Relaxed crystal structures

GeP2 (Pmc21), relaxed in r2SCAN:
{"group": "Pmc2_1", "cell": {"a": 3.5, "b": 7.663, "c": 10.53}, "sites": [["Ge", "2a", 0, 0.1763, 0.1184], ["Ge", "2b", 0.5, 0.9536, 0.3344], ["P", "2a", 0, 0.8908, 0.1971], ["P", "2a", 0, 0.3646, 0.2949], ["P", "2b", 0.5, 0.2525, 0.4053], ["P", "2b", 0.5, 0.2638, 0.9903]]}

Ge2AsP3 (Pnma), relaxed in r2SCANh:
{"group": "Pnma", "cell": {"a": 10.701, "b": 3.538, "c": 14.783}, "sites": [["Ge", "4c", 0.113, 0.25, 0.1595], ["Ge", "4c", 0.3335, 0.75, 0.2751], ["As", "4c", 0.1915, 0.25, 0.3142], ["P", "4c", 0.2873, 0.25, 0.0629], ["P", "4c", 0.3959, 0.75, 0.1195], ["P", "4c", 0.9885, 0.75, 0.1143]]}

SnGeP4 (Pnma), relaxed in r2SCANh:
{"group": "Pnma", "cell": {"a": 10.718, "b": 3.579, "c": 15.151}, "sites": [["Ge", "4c", 0.1194, 0.25, 0.1501], ["Sn", "4c", 0.3369, 0.75, 0.2694], ["P", "4c", 0.1815, 0.25, 0.2974], ["P", "4c", 0.291, 0.25, 0.0534], ["P", "4c", 0.4032, 0.75, 0.1047], ["P", "4c", 0.9946, 0.75, 0.1072]]}

Ge2SbP3 (Pnma), relaxed in r2SCAN:
{"group": "Pnma", "cell": {"a": 10.629, "b": 3.658, "c": 15.173}, "sites": [["Ge", "4c", 0.1108, 0.25, 0.1547], ["Ge", "4c", 0.3341, 0.75, 0.264], ["P", "4c", 0.2016, 0.25, 0.2952], ["Sb", "4c", 0.3018, 0.25, 0.0398], ["P", "4c", 0.422, 0.75, 0.1194], ["P", "4c", 0.9817, 0.75, 0.1213]]}

Ge2BiP3 (Pnma), relaxed in r2SCANh:
{"group": "Pnma", "cell": {"a": 10.721, "b": 3.689, "c": 14.981}, "sites": [["Ge", "4c", 0.1094, 0.25, 0.1524], ["Ge", "4c", 0.3363, 0.75, 0.258], ["P", "4c", 0.2071, 0.25, 0.2917], ["Bi", "4c", 0.2986, 0.25, 0.0274], ["P", "4c", 0.4238, 0.75, 0.1136], ["P", "4c", 0.9802, 0.75, 0.1248]]}

GeSiSbP3 (Pnma), relaxed in r2SCANh:
{"group": "Pnma", "cell": {"a": 10.576, "b": 3.61, "c": 15.035}, "sites": [["Ge", "4c", 0.1109, 0.25, 0.1568], ["Si", "4c", 0.3356, 0.75, 0.2634], ["P", "4c", 0.2106, 0.25, 0.2956], ["Sb", "4c", 0.3009, 0.25, 0.0409], ["P", "4c", 0.4202, 0.75, 0.1229], ["P", "4c", 0.9797, 0.75, 0.1256]]}

Ge2SbP3 (Pnma), relaxed in r2SCANh:
{"group": "Pnma", "cell": {"a": 10.387, "b": 3.651, "c": 15.821}, "sites": [["Ge", "4c", 0.1164, 0.25, 0.1554], ["Ge", "4c", 0.3376, 0.75, 0.2681], ["P", "4c", 0.1999, 0.25, 0.2926], ["P", "4c", 0.2773, 0.25, 0.0523], ["Sb", "4c", 0.4238, 0.75, 0.1063], ["P", "4c", 0.9854, 0.75, 0.1209]]}
